Relaxed point defects in Na2ZrO3 (C2/c)

Each is one defect in a periodic cell, named by the atoms that it adds and removes. Nearby atoms may have rearranged, and its site needn't be the most stable one. Unless it was free, the lattice is the bulk crystal's, which may come from another functional.

O in place of one Na atom (Na23O37Zr12, charge +2, atomic moments summing to 0.9 μB), loosely relaxed in r2SCAN:
72
Lattice="-8.4234 -4.8701 -0.0015 -8.4234 4.8701 -0.0015 1.92 0 -10.8897" pbc="T T T"
Na -10.686 -2.432 -10.889
Na -10.77 0.757 -10.88
Na -5.268 0.864 -10.853
Na -7.912 2.453 -10.875
Na -5.135 -2.465 -10.816
O -8.752 -2.241 -9.351
O -11.554 -0.924 -9.375
O -3.394 0.868 -9.411
O -6.224 -3.973 -9.27
O -3.149 -2.202 -9.304
O -0.331 -0.916 -9.333
O -9.039 0.873 -9.327
O -5.957 2.673 -9.317
O -5.89 -1.007 -9.182
Zr -4.055 -0.608 -8.258
Zr -7.137 -2.384 -8.198
Zr -9.822 -0.718 -8.157
Na -12.575 0.856 -8.225
Na -1.351 0.875 -8.157
Zr -9.759 2.478 -8.194
Zr -4.184 2.548 -8.186
Zr -6.981 4.113 -8.171
Na -6.961 0.84 -8.08
O -10.834 -2.187 -7.054
O -8.079 -0.949 -7.052
O -4.824 0.923 -7.094
O -7.693 -3.987 -6.99
O -13.621 -0.916 -7.009
O -2.401 -0.929 -7.008
O -10.537 0.866 -7.029
O -8.02 2.678 -7.026
O -5.174 -2.013 -6.443
O -5.534 -1.124 -5.465
Na -0.515 -0.737 -5.458
Na -3.109 0.903 -5.541
Na -11.452 2.302 -5.461
Na -6.051 2.313 -5.503
Na -8.757 -2.377 -5.388
Na -11.759 -0.779 -5.445
Na -8.701 0.711 -5.442
Na -14.487 0.63 -5.35
O -4.581 -0.989 -4.5
O -10.043 -0.842 -3.879
O -12.556 0.948 -3.904
O -1.334 0.943 -3.884
O -9.752 2.235 -3.865
O -4.132 2.195 -3.901
O -6.954 -2.745 -3.808
O -6.958 1.027 -3.836
O -7.256 4.032 -3.841
Na -7.934 -0.848 -2.79
Zr -8.045 -4.11 -2.701
Zr -5.238 -2.638 -2.663
Zr -10.785 -2.444 -2.726
Na -13.593 -0.86 -2.738
Na -2.35 -0.849 -2.674
Zr -10.771 0.756 -2.711
Zr -5.254 0.93 -2.679
Zr -8.028 2.439 -2.737
O -5.779 -0.855 -1.765
O -9.029 -2.633 -1.566
O -11.535 -0.845 -1.576
O -3.403 0.935 -1.606
O -11.829 2.24 -1.615
O -14.608 0.923 -1.491
O -9.017 0.952 -1.547
O -6.188 2.254 -1.534
O -8.727 4.027 -1.522
Na -4.121 -0.797 -0.089
Na -15.378 -0.763 -0.004
Na -9.783 -0.756 -0.029
Na -1.481 0.755 0.001

O in place of one Na atom (Na23O37Zr12, charge -2, atomic moments summing to 0.9 μB), loosely relaxed in r2SCAN:
72
Lattice="-8.4234 -4.8701 -0.0015 -8.4234 4.8701 -0.0015 1.92 0 -10.8897" pbc="T T T"
Na -13.499 -0.662 -10.832
Na -10.859 0.871 -10.833
Na -7.861 2.364 -10.786
O -5.288 -2.087 -9.793
O -8.729 -2.267 -9.399
O -11.548 -0.987 -9.366
O -3.417 0.796 -9.402
O -6.344 -4.248 -9.329
O -2.902 -2.259 -9.317
O -0.301 -1.021 -9.277
O -9.038 0.815 -9.291
O -5.933 2.616 -9.285
O -6.232 -0.481 -9.147
Zr -6.869 -2.432 -8.392
Zr -4.221 -0.887 -8.384
Na -12.598 0.838 -8.323
Zr -9.736 -0.816 -8.189
Na -1.343 0.802 -8.204
Zr -4.175 2.385 -8.189
Zr -9.775 2.425 -8.082
Zr -6.977 4.062 -8.091
Na -7.039 0.937 -7.917
O -10.8 -2.28 -7.06
O -5.206 -2.247 -7.063
O -7.684 -4.018 -7.031
O -13.582 -0.982 -6.984
O -8.03 -1.006 -7.02
O -2.421 -0.98 -7.013
O -10.534 0.772 -6.992
O -4.867 0.818 -7.039
O -8.018 2.632 -6.879
Na -6.109 -0.779 -5.551
Na -8.803 -2.505 -5.536
Na -3.32 -2.412 -5.497
Na -11.711 -0.758 -5.531
Na -3.166 0.737 -5.536
Na -14.384 0.84 -5.507
Na -0.533 -0.755 -5.421
Na -8.814 0.719 -5.415
Na -6.035 2.457 -5.434
O -6.909 -2.619 -3.877
O -10.004 -0.809 -3.909
O -4.39 -0.838 -3.933
O -12.514 0.984 -3.916
O -6.922 0.965 -3.92
O -1.289 0.953 -3.947
O -9.713 2.24 -3.87
O -4.101 2.244 -3.945
O -7.216 4.038 -3.881
Zr -10.746 -2.444 -2.807
Na -13.554 -0.834 -2.762
Zr -5.127 0.785 -2.792
Zr -7.928 -4.059 -2.703
Zr -5.157 -2.437 -2.707
Na -7.931 -0.849 -2.675
Na -2.327 -0.835 -2.745
Zr -10.765 0.794 -2.738
Zr -7.938 2.437 -2.729
O -9.045 -2.658 -1.661
O -11.486 -0.837 -1.622
O -5.818 -0.788 -1.649
O -14.557 0.909 -1.646
O -8.98 0.965 -1.569
O -3.362 0.971 -1.62
O -11.791 2.239 -1.586
O -6.169 2.225 -1.618
O -8.683 4.042 -1.577
Na -12.636 -2.421 -0.05
Na -9.704 -0.782 -0.029
Na -4.142 -0.806 -0.02
Na -7.1 0.696 -0.03
Na -1.446 0.758 -0.029

O in place of one Zr atom (Na24O37Zr11, charge -2), loosely relaxed in r2SCAN:
72
Lattice="-8.4234 -4.8701 -0.0015 -8.4234 4.8701 -0.0015 1.92 0 -10.8897" pbc="T T T"
Na -13.488 -0.803 -10.872
Na -2.205 -0.782 -10.867
Na -10.835 0.814 -10.861
Na -7.76 -0.835 -10.784
Na -7.868 2.418 -10.823
Na -8.009 -3.928 -10.718
Na -5.261 -2.582 -10.718
O -5.773 -0.733 -9.566
O -6.174 -4.315 -9.464
O -9.025 -2.23 -9.506
O -9.07 0.799 -9.357
O -3.191 -2.279 -9.332
O -0.386 -1.011 -9.344
O -11.601 -0.929 -9.348
O -3.369 0.87 -9.344
O -5.911 2.542 -9.326
Zr -4.246 -0.728 -8.368
Zr -9.78 -0.907 -8.332
Na -6.961 0.784 -8.272
Na -1.311 0.84 -8.178
Na -12.703 0.855 -8.214
Zr -4.223 2.469 -8.173
Zr -7.025 4.196 -8.193
Zr -9.799 2.399 -8.111
O -6.923 -2.167 -7.144
O -10.782 -2.241 -7.038
O -2.475 -1.047 -6.996
O -13.613 -0.947 -6.993
O -10.548 0.778 -7.007
O -4.889 0.855 -7.032
O -8.052 2.447 -7.035
O -5.438 -2.033 -6.947
O -7.786 -0.895 -6.923
O -7.919 -4.432 -6.849
Na -8.732 -2.616 -5.618
Na -6.114 -4.066 -5.532
Na -11.692 -0.746 -5.522
Na -8.813 0.754 -5.463
Na -3.123 0.782 -5.545
Na -6.128 2.461 -5.538
Na -8.97 3.975 -5.453
Na -6.071 -0.587 -5.416
Na -11.643 2.434 -5.415
O -6.898 -2.623 -3.858
O -9.992 -0.801 -3.873
O -4.365 -0.821 -3.889
O -12.514 0.991 -3.893
O -6.894 0.985 -3.911
O -1.28 0.974 -3.889
O -9.71 2.245 -3.88
O -4.069 2.245 -3.907
O -7.196 4.046 -3.876
Zr -10.732 -2.422 -2.755
Na -13.547 -0.812 -2.778
Zr -5.102 0.811 -2.752
Zr -7.942 -4.079 -2.719
Zr -5.141 -2.426 -2.721
Na -7.928 -0.821 -2.704
Na -2.315 -0.818 -2.695
Zr -10.75 0.798 -2.704
Zr -7.936 2.44 -2.747
O -8.982 -2.631 -1.592
O -11.49 -0.818 -1.604
O -5.836 -0.794 -1.613
O -14.591 0.978 -1.569
O -8.97 0.99 -1.578
O -3.358 0.985 -1.592
O -11.791 2.248 -1.574
O -6.151 2.265 -1.619
O -8.671 4.031 -1.606
Na -7.051 0.857 -0.047
Na -4.268 2.44 -0.032

O in place of one Zr atom (Na24O37Zr11, charge -4), loosely relaxed in r2SCAN:
72
Lattice="-8.4234 -4.8701 -0.0015 -8.4234 4.8701 -0.0015 1.92 0 -10.8897" pbc="T T T"
Na -5.119 -2.389 -10.872
Na -2.294 -0.8 -10.872
Na -7.859 -0.706 -10.758
Na -10.88 0.82 -10.784
Na -2.339 2.394 -10.808
Na 0.394 0.692 -10.712
Na -7.749 2.448 -10.692
Na -13.7 -0.639 -10.613
O -5.738 2.272 -9.661
O -6.196 -3.745 -9.517
O -0.599 -1.023 -9.497
O -8.807 -2.24 -9.357
O -9.086 0.816 -9.364
O -3.261 -2.279 -9.337
O -11.626 -0.949 -9.349
O -5.961 -0.879 -9.343
O -3.385 0.779 -9.332
Zr -4.343 2.463 -8.258
Zr -7.025 -2.568 -8.186
Zr -4.206 -0.809 -8.228
Na -12.721 0.781 -8.157
Na -1.326 0.791 -8.187
Na -7.011 0.932 -8.202
Zr -9.694 2.512 -8.189
Zr -9.829 -0.796 -8.115
O -5.837 3.74 -7.633
O -10.775 -2.282 -7.027
O -5.234 -2.236 -7.001
O -8.065 -0.857 -7.009
O -2.433 -0.948 -7
O -10.647 0.765 -7.02
O -4.953 0.844 -7.012
O -7.854 -3.759 -6.858
O -8.279 2.38 -6.849
O -13.259 -0.888 -6.545
Na -0.353 -0.635 -5.716
Na -6.293 2.476 -5.711
Na -6.154 -0.698 -5.593
Na -14.454 0.794 -5.579
Na -3.145 0.848 -5.594
Na -11.68 2.373 -5.569
Na -8.887 -2.38 -5.48
Na -8.881 0.772 -5.482
Na -11.559 -0.789 -5.414
O -6.918 -2.631 -3.865
O -4.401 -0.845 -3.916
O -12.511 0.963 -3.876
O -6.917 0.965 -3.929
O -1.299 0.979 -3.867
O -4.044 2.226 -3.863
O -7.234 4.042 -3.882
O -9.992 -0.829 -3.815
O -9.739 2.214 -3.815
Zr -5.143 -2.446 -2.765
Na -13.567 -0.839 -2.765
Zr -5.127 0.798 -2.808
Zr -7.952 -4.085 -2.728
Zr -10.741 -2.455 -2.672
Na -7.941 -0.828 -2.742
Na -2.329 -0.838 -2.742
Zr -10.757 0.801 -2.666
Zr -7.946 2.428 -2.734
O -6.148 2.214 -1.674
O -8.97 -2.633 -1.588
O -11.506 -0.839 -1.556
O -5.88 -0.824 -1.628
O -14.595 0.976 -1.596
O -8.968 0.952 -1.564
O -3.38 0.953 -1.574
O -11.827 2.235 -1.59
O -8.679 4.034 -1.593
Na -7.007 0.677 -0.05

O in place of one Zr atom (Na24O37Zr11, charge -6), loosely relaxed in r2SCAN:
72
Lattice="-8.4234 -4.8701 -0.0015 -8.4234 4.8701 -0.0015 1.92 0 -10.8897" pbc="T T T"
Na -2.251 -0.808 -10.878
Na -7.8 -0.767 -10.754
Na -10.855 0.776 -10.826
Na -5.094 0.796 -10.833
Na -2.444 2.404 -10.752
Na 0.254 0.754 -10.734
Na -7.736 2.409 -10.642
Na -13.93 -0.576 -10.31
O -6.349 -3.506 -9.798
O -0.537 -0.988 -9.51
O -5.821 2.26 -9.45
O -8.827 -2.202 -9.354
O -3.173 -2.222 -9.401
O -5.939 -0.835 -9.388
O -3.299 0.713 -9.448
O -9.052 0.861 -9.378
O -11.552 -0.885 -9.343
Zr -4.199 -0.64 -8.284
Na -12.481 1.045 -8.3
Zr -6.964 -2.613 -8.208
Zr -9.819 -0.787 -8.163
Na -7.021 0.861 -8.196
Na -1.374 0.865 -8.197
Zr -9.683 2.576 -8.221
O -13.943 -0.379 -8.03
Zr -4.566 2.863 -7.945
O -5.205 -2.252 -7.083
O -10.75 -2.188 -7.022
O -8.039 -0.861 -6.993
O -2.421 -0.9 -7.021
O -5.047 0.734 -7.021
O -10.624 0.834 -7.027
O -7.915 -3.773 -6.902
O -8.277 2.436 -6.842
Na -14.467 0.228 -6.013
O -4.802 3.246 -5.935
Na -0.476 -0.605 -5.678
Na -3.342 -2.43 -5.635
Na -6.135 -0.836 -5.601
Na -3.362 1.176 -5.634
Na -6.499 2.128 -5.629
Na -8.882 -2.396 -5.493
Na -11.481 -0.598 -5.476
Na -8.914 0.77 -5.506
O -6.926 -2.656 -3.854
O -4.41 -0.88 -3.902
O -12.436 0.97 -3.898
O -7.307 3.982 -3.864
O -9.989 -0.858 -3.799
O -6.933 0.883 -3.828
O -1.284 0.952 -3.841
O -9.705 2.175 -3.785
O -3.999 2.078 -3.691
Na -13.548 -0.922 -3.175
Zr -5.135 -2.511 -2.806
Na -2.323 -0.865 -2.758
Zr -7.934 -4.12 -2.699
Na -7.934 -0.866 -2.727
Zr -5.118 0.726 -2.71
Zr -7.937 2.407 -2.666
Zr -10.732 -2.493 -2.629
Zr -10.741 0.768 -2.641
O -8.935 -2.638 -1.611
O -5.859 -0.907 -1.606
O -14.553 0.922 -1.643
O -11.81 2.207 -1.598
O -6.139 2.182 -1.639
O -11.492 -0.859 -1.546
O -8.963 0.925 -1.513
O -3.34 0.883 -1.483
O -8.686 4.005 -1.547
Na -6.936 -2.291 -0.035

O in place of one Zr atom (Na24O37Zr11, charge -1, atomic moments summing to 0.9 μB), loosely relaxed in r2SCAN:
72
Lattice="-8.4234 -4.8701 -0.0015 -8.4234 4.8701 -0.0015 1.92 0 -10.8897" pbc="T T T"
Na -13.476 -0.802 -10.881
Na -10.826 0.819 -10.878
Na -7.898 2.419 -10.851
Na -5.244 -2.558 -10.751
Na -7.761 -0.836 -10.795
Na -8.013 -3.917 -10.738
O -5.773 -0.732 -9.552
O -9.027 -2.224 -9.491
O -6.176 -4.291 -9.446
O -3.18 -2.274 -9.317
O -0.371 -0.996 -9.321
O -11.623 -0.933 -9.346
O -9.065 0.813 -9.334
O -3.376 0.862 -9.334
O -5.929 2.561 -9.306
Zr -9.821 -0.891 -8.353
Zr -4.237 -0.716 -8.372
Na -6.975 0.782 -8.268
Na -12.693 0.856 -8.207
Na -1.312 0.857 -8.186
Zr -6.985 4.154 -8.248
Zr -9.816 2.406 -8.107
Zr -4.223 2.454 -8.144
O -6.938 -2.159 -7.501
O -10.8 -2.235 -7.041
O -5.585 -2.126 -6.993
O -7.756 -1.056 -6.955
O -13.622 -0.954 -6.996
O -2.479 -1.038 -6.984
O -10.52 0.783 -6.994
O -4.911 0.83 -7.033
O -8.047 2.541 -7.009
O -7.859 -4.319 -6.841
Na -8.794 -2.573 -5.54
Na -11.689 -0.743 -5.504
Na -14.472 0.733 -5.458
Na -3.153 0.766 -5.511
Na -6.12 2.47 -5.497
Na -0.547 -0.843 -5.423
Na -6.055 -0.615 -5.406
Na -8.814 0.78 -5.429
Na -11.567 2.441 -5.356
O -6.897 -2.632 -3.868
O -9.986 -0.806 -3.88
O -4.363 -0.825 -3.896
O -12.511 0.985 -3.898
O -6.896 0.978 -3.914
O -1.282 0.969 -3.889
O -9.707 2.248 -3.874
O -4.073 2.247 -3.907
O -7.193 4.05 -3.884
Na -13.545 -0.816 -2.759
Zr -5.101 0.809 -2.75
Zr -7.942 -4.079 -2.707
Zr -10.738 -2.425 -2.748
Zr -5.137 -2.429 -2.724
Na -7.926 -0.825 -2.702
Na -2.314 -0.818 -2.685
Zr -10.748 0.792 -2.698
Zr -7.932 2.443 -2.739
O -8.983 -2.63 -1.588
O -11.487 -0.819 -1.597
O -5.833 -0.8 -1.611
O -14.589 0.98 -1.564
O -8.969 0.988 -1.577
O -3.357 0.984 -1.587
O -11.787 2.245 -1.571
O -6.149 2.259 -1.615
O -8.666 4.031 -1.594
Na -7.057 0.841 -0.064
Na -4.109 -0.785 0
Na -4.27 2.435 -0.04

O in place of one Zr atom (Na24O37Zr11, charge -3, atomic moments summing to 0.9 μB), loosely relaxed in r2SCAN:
72
Lattice="-8.4234 -4.8701 -0.0015 -8.4234 4.8701 -0.0015 1.92 0 -10.8897" pbc="T T T"
Na -5.126 -2.388 -10.878
Na -2.289 -0.788 -10.885
Na -7.856 -0.723 -10.781
Na -10.852 0.826 -10.812
Na -2.3 2.426 -10.837
Na -13.627 -0.63 -10.693
Na 0.427 0.686 -10.731
Na -7.762 2.464 -10.732
O -5.736 2.337 -9.637
O -6.163 -3.778 -9.484
O -0.59 -1.019 -9.496
O -9.081 0.821 -9.359
O -3.231 -2.26 -9.332
O -8.802 -2.234 -9.343
O -11.633 -0.954 -9.341
O -5.946 -0.868 -9.341
O -3.395 0.811 -9.322
Zr -4.261 2.398 -8.265
Zr -7.024 -2.579 -8.187
Zr -4.213 -0.834 -8.202
Na -12.668 0.837 -8.215
Na -1.31 0.79 -8.183
Na -7.001 0.911 -8.186
Zr -9.689 2.523 -8.209
Zr -9.809 -0.776 -8.119
O -6.023 3.545 -7.534
O -10.819 -2.264 -7.038
O -5.223 -2.232 -7.002
O -2.412 -0.952 -7.01
O -8.067 -0.863 -7.004
O -10.637 0.782 -7.017
O -4.922 0.841 -7.003
O -7.848 -3.763 -6.857
O -8.208 2.385 -6.861
O -13.353 -0.831 -6.725
Na -0.345 -0.645 -5.694
Na -6.161 -0.732 -5.556
Na -3.131 0.814 -5.554
Na -6.226 2.397 -5.589
Na -6.046 -4.037 -5.547
Na -8.897 -2.377 -5.474
Na -8.874 0.772 -5.475
Na -11.653 2.39 -5.538
Na -11.631 -0.784 -5.436
O -6.924 -2.622 -3.865
O -4.407 -0.837 -3.91
O -12.527 0.96 -3.892
O -6.929 0.957 -3.915
O -1.306 0.98 -3.874
O -4.078 2.236 -3.882
O -7.222 4.042 -3.884
O -10.016 -0.828 -3.837
O -9.739 2.217 -3.825
Zr -5.147 -2.444 -2.761
Zr -5.138 0.798 -2.787
Zr -7.959 -4.078 -2.732
Zr -10.753 -2.45 -2.69
Na -13.573 -0.834 -2.741
Na -7.955 -0.826 -2.739
Na -2.335 -0.835 -2.736
Zr -10.766 0.799 -2.681
Zr -7.953 2.43 -2.731
O -8.986 -2.633 -1.59
O -11.508 -0.837 -1.557
O -5.886 -0.824 -1.617
O -14.604 0.979 -1.59
O -8.98 0.959 -1.559
O -3.387 0.961 -1.58
O -11.828 2.234 -1.596
O -6.164 2.218 -1.649
O -8.685 4.039 -1.592
Na -7.031 0.689 -0.052

O in place of one Zr atom (Na24O37Zr11, charge -5, atomic moments summing to 0.9 μB), loosely relaxed in r2SCAN:
72
Lattice="-8.4234 -4.8701 -0.0015 -8.4234 4.8701 -0.0015 1.92 0 -10.8897" pbc="T T T"
Na -2.276 -0.788 -10.878
Na -5.098 0.762 -10.868
Na -7.838 -0.728 -10.764
Na -10.861 0.796 -10.827
Na -2.403 2.382 -10.767
Na 0.349 0.722 -10.726
Na -7.74 2.445 -10.657
Na -13.763 -0.627 -10.452
O -6.239 -3.645 -9.639
O -0.576 -0.994 -9.508
O -5.792 2.281 -9.508
O -8.808 -2.215 -9.367
O -3.217 -2.227 -9.384
O -11.59 -0.922 -9.357
O -5.958 -0.853 -9.382
O -9.075 0.847 -9.384
O -3.358 0.778 -9.362
Zr -4.21 -0.704 -8.273
Na -12.582 0.973 -8.304
Zr -7.001 -2.581 -8.193
Zr -9.829 -0.791 -8.162
Na -1.351 0.833 -8.202
Na -7.033 0.882 -8.211
Zr -9.696 2.552 -8.216
Zr -4.461 2.656 -8.047
O -13.982 -0.554 -7.831
O -5.226 -2.243 -7.053
O -10.759 -2.236 -7.045
O -8.06 -0.852 -7.006
O -2.434 -0.917 -7.014
O -10.65 0.805 -7.048
O -5.017 0.777 -7.024
O -7.901 -3.754 -6.884
O -8.284 2.413 -6.861
O -4.81 3.384 -6.099
Na -14.442 0.436 -5.844
Na -0.43 -0.618 -5.699
Na -3.327 -2.45 -5.613
Na -6.15 -0.788 -5.589
Na -3.236 0.986 -5.62
Na -6.476 2.24 -5.643
Na -8.886 -2.381 -5.484
Na -11.466 -0.633 -5.466
Na -8.91 0.774 -5.509
O -6.924 -2.648 -3.866
O -4.406 -0.862 -3.912
O -6.934 0.91 -3.864
O -12.467 0.968 -3.895
O -1.295 0.962 -3.856
O -7.277 4.004 -3.869
O -9.983 -0.846 -3.8
O -4.019 2.138 -3.773
O -9.716 2.191 -3.8
Na -13.553 -0.882 -2.942
Zr -5.139 -2.485 -2.797
Zr -5.123 0.759 -2.754
Zr -7.941 -4.104 -2.72
Zr -10.743 -2.477 -2.65
Na -7.938 -0.85 -2.723
Na -2.327 -0.856 -2.743
Zr -10.752 0.786 -2.654
Zr -7.943 2.414 -2.688
O -8.955 -2.645 -1.592
O -5.866 -0.871 -1.617
O -11.506 -0.848 -1.556
O -14.571 0.945 -1.626
O -11.819 2.221 -1.598
O -6.142 2.201 -1.648
O -8.681 4.019 -1.563
O -8.971 0.941 -1.527
O -3.359 0.915 -1.517
Na -6.996 -2.333 -0.027

O in place of one Zr atom (Na24O37Zr11, charge +1, atomic moments summing to 2.5 μB), loosely relaxed in r2SCAN:
72
Lattice="-8.4234 -4.8701 -0.0015 -8.4234 4.8701 -0.0015 1.92 0 -10.8897" pbc="T T T"
Na -10.771 0.763 -10.884
Na -7.767 -0.809 -10.85
O -6.102 -4.259 -9.559
O -5.815 -0.799 -9.498
O -8.967 -2.218 -9.44
O -5.942 2.654 -9.354
O -3.151 -2.238 -9.323
O -11.533 -0.994 -9.344
O -0.33 -0.915 -9.3
O -9.065 0.887 -9.27
O -3.392 0.86 -9.35
Zr -4.226 -0.698 -8.358
Na -6.989 0.718 -8.194
Na -12.607 0.817 -8.24
Na -1.311 0.887 -8.154
Zr -9.853 2.499 -8.151
Zr -6.943 3.952 -8.232
Zr -9.738 -0.707 -8.074
Zr -4.095 2.467 -8.129
O -6.726 -2.694 -7.616
O -7.397 -3.8 -7.063
O -4.921 0.818 -7.074
O -5.5 -2.48 -7.007
O -10.824 -2.238 -6.992
O -13.627 -0.973 -7.025
O -2.464 -0.968 -6.985
O -10.599 0.885 -7.001
O -8.028 2.748 -6.99
O -8.154 -0.782 -6.871
Na -6.235 -0.776 -5.467
Na -3.217 0.743 -5.455
Na -6.074 2.416 -5.456
Na -8.857 -2.355 -5.403
Na -11.74 -0.768 -5.419
Na -8.846 0.802 -5.372
Na -11.613 2.452 -5.359
Na -0.636 -0.871 -5.311
Na -14.372 0.636 -5.307
O -6.909 -2.643 -3.89
O -10.021 -0.813 -3.864
O -4.419 -0.838 -3.928
O -12.522 0.965 -3.888
O -6.927 0.972 -3.901
O -1.296 0.968 -3.916
O -4.102 2.245 -3.904
O -9.736 2.257 -3.854
O -7.226 4.04 -3.898
Zr -5.138 0.79 -2.772
Zr -7.957 -4.072 -2.725
Zr -10.76 -2.44 -2.74
Zr -5.147 -2.44 -2.723
Na -13.557 -0.835 -2.74
Na -7.953 -0.829 -2.717
Na -2.344 -0.826 -2.703
Zr -10.762 0.787 -2.69
Zr -7.951 2.428 -2.726
O -8.995 -2.637 -1.593
O -11.493 -0.836 -1.561
O -5.866 -0.818 -1.604
O -14.597 0.963 -1.576
O -8.983 0.98 -1.557
O -3.376 0.966 -1.586
O -11.804 2.246 -1.564
O -6.166 2.25 -1.603
O -8.678 4.043 -1.572
Na -15.273 -0.847 -0.125
Na -7.073 0.787 -0.091
Na -4.276 2.455 -0.097
Na -7.084 -2.449 -0.007
Na -4.133 -0.772 -0.044
Na -1.506 0.814 -0.006
Na -9.87 2.438 -0.022

Na in place of one O atom (Na25O35Zr12, charge +1), relaxed in r2SCAN:
72
Lattice="-8.4234 -4.8701 -0.0015 -8.4234 4.8701 -0.0015 1.92 0 -10.8897" pbc="T T T"
Na -7.891 -0.738 -10.871
Na 0.437 0.766 -10.886
Na -2.269 2.417 -10.874
Na -12.865 0.946 -10.016
O -3.159 -2.254 -9.299
O -8.776 -2.21 -9.314
O -5.974 -0.97 -9.347
O -0.348 -0.981 -9.331
O -11.61 -0.916 -9.349
O -9.059 0.83 -9.31
O -3.467 0.839 -9.337
O -5.97 2.636 -9.314
Zr -9.811 -0.783 -8.156
Zr -4.188 -0.783 -8.174
Na -7.005 0.835 -8.16
Na -1.364 0.836 -8.188
Zr -9.802 2.446 -8.162
Zr -4.193 2.437 -8.167
Zr -7.012 -2.372 -8.135
Zr -7.011 4.029 -8.131
Na -12.594 0.833 -7.611
O -7.702 -4.036 -7.054
O -10.863 -2.232 -7.037
O -5.26 -2.188 -7.003
O -13.677 -1.005 -6.971
O -8.071 -0.958 -6.969
O -2.431 -0.959 -7.009
O -10.511 0.834 -6.984
O -4.926 0.834 -7.028
O -8.068 2.63 -6.988
Na -8.806 0.764 -5.46
Na -3.193 0.763 -5.455
Na -8.898 -2.438 -5.438
Na -3.224 -2.371 -5.375
Na -11.764 -0.847 -5.396
Na -6.134 -0.755 -5.442
Na -0.549 -0.768 -5.439
Na -14.495 0.733 -5.392
Na -6.059 2.416 -5.437
O -10.031 -0.841 -3.892
O -4.403 -0.845 -3.879
O -12.545 0.959 -3.904
O -6.915 0.955 -3.926
O -1.3 0.955 -3.886
O -9.73 2.234 -3.903
O -4.104 2.235 -3.89
O -7.212 4.044 -3.885
O -6.911 -2.657 -3.847
Na -7.96 -0.823 -2.835
Zr -10.754 0.782 -2.758
Zr -7.963 2.405 -2.791
Zr -7.967 -4.094 -2.713
Zr -10.767 -2.45 -2.729
Zr -5.137 -2.448 -2.73
Na -13.572 -0.835 -2.731
Na -2.341 -0.835 -2.716
Zr -5.136 0.793 -2.744
O -9.007 -2.62 -1.6
O -11.499 -0.828 -1.583
O -5.881 -0.812 -1.598
O -8.985 0.954 -1.586
O -3.379 0.967 -1.564
O -11.788 2.231 -1.597
O -6.192 2.215 -1.612
O -8.697 4.007 -1.602
O -14.625 0.993 -1.476
Na -7.241 -2.029 -0.328
Na -6.968 3.731 -0.168
Na -12.495 0.69 -0.105
Na -4.145 -0.786 -0.005
Na -7.103 0.788 -0.023
Na -9.842 2.457 -0.03

Na in place of one O atom (Na25O35Zr12, charge +3), loosely relaxed in r2SCAN:
72
Lattice="-8.4234 -4.8701 -0.0015 -8.4234 4.8701 -0.0015 1.92 0 -10.8897" pbc="T T T"
Na -5.048 -2.507 -10.851
Na -10.744 0.705 -10.891
Na -6.975 0.849 -9.992
O -6.22 -4.053 -9.279
O -8.795 -2.306 -9.33
O -3.122 -2.263 -9.267
O -11.532 -1.003 -9.273
O -0.315 -0.983 -9.276
O -3.342 0.837 -9.347
O -9.016 0.789 -9.227
O -5.914 2.597 -9.228
O -5.882 -1.067 -9.073
Zr -7.178 -2.506 -8.271
Zr -3.992 -0.647 -8.275
Na -12.558 0.773 -8.266
Zr -9.829 -0.782 -8.068
Na -1.34 0.805 -8.076
Zr -9.753 2.411 -8.126
Zr -4.156 2.48 -8.067
Zr -6.962 4.046 -8.129
Na -6.949 0.792 -7.572
O -7.622 -4.025 -6.963
O -10.804 -2.262 -6.97
O -7.991 -1.074 -6.967
O -13.594 -0.971 -6.954
O -2.445 -1.027 -6.957
O -10.536 0.804 -6.966
O -4.813 0.77 -7.001
O -8.026 2.662 -6.958
Na -8.829 -2.489 -5.377
Na -11.722 -0.803 -5.356
Na -0.49 -0.81 -5.353
Na -3.155 0.704 -5.398
Na -14.457 0.527 -5.255
Na -8.85 0.684 -5.291
Na -11.446 2.406 -5.26
Na -6.009 2.463 -5.304
Na -6.252 -0.838 -5.234
O -6.872 -2.692 -3.865
O -4.389 -0.892 -3.907
O -12.478 0.922 -3.858
O -6.904 0.915 -3.867
O -1.262 0.916 -3.871
O -4.073 2.196 -3.885
O -9.971 -0.86 -3.831
O -9.676 2.173 -3.784
O -7.183 3.978 -3.823
Zr -10.735 -2.504 -2.757
Na -2.306 -0.867 -2.76
Zr -5.085 0.744 -2.751
Zr -7.919 -4.119 -2.675
Zr -5.111 -2.497 -2.7
Na -13.532 -0.877 -2.665
Na -7.923 -0.881 -2.666
Zr -10.737 0.727 -2.651
Zr -7.904 2.386 -2.673
O -11.498 -0.896 -1.557
O -5.829 -0.871 -1.558
O -3.336 0.909 -1.566
O -6.113 2.199 -1.577
O -8.97 -2.685 -1.545
O -14.571 0.931 -1.529
O -11.775 2.206 -1.54
O -8.663 4.009 -1.53
O -8.96 0.928 -1.394
Na -9.833 -1.122 -0.169
Na -6.741 0.657 -0.178
Na -9.993 2.714 -0.227
Na -4.076 -0.843 -0.06
Na -1.457 0.682 -0.053
Na -15.331 -0.84 -0.005
Na -4.201 2.418 -0.024
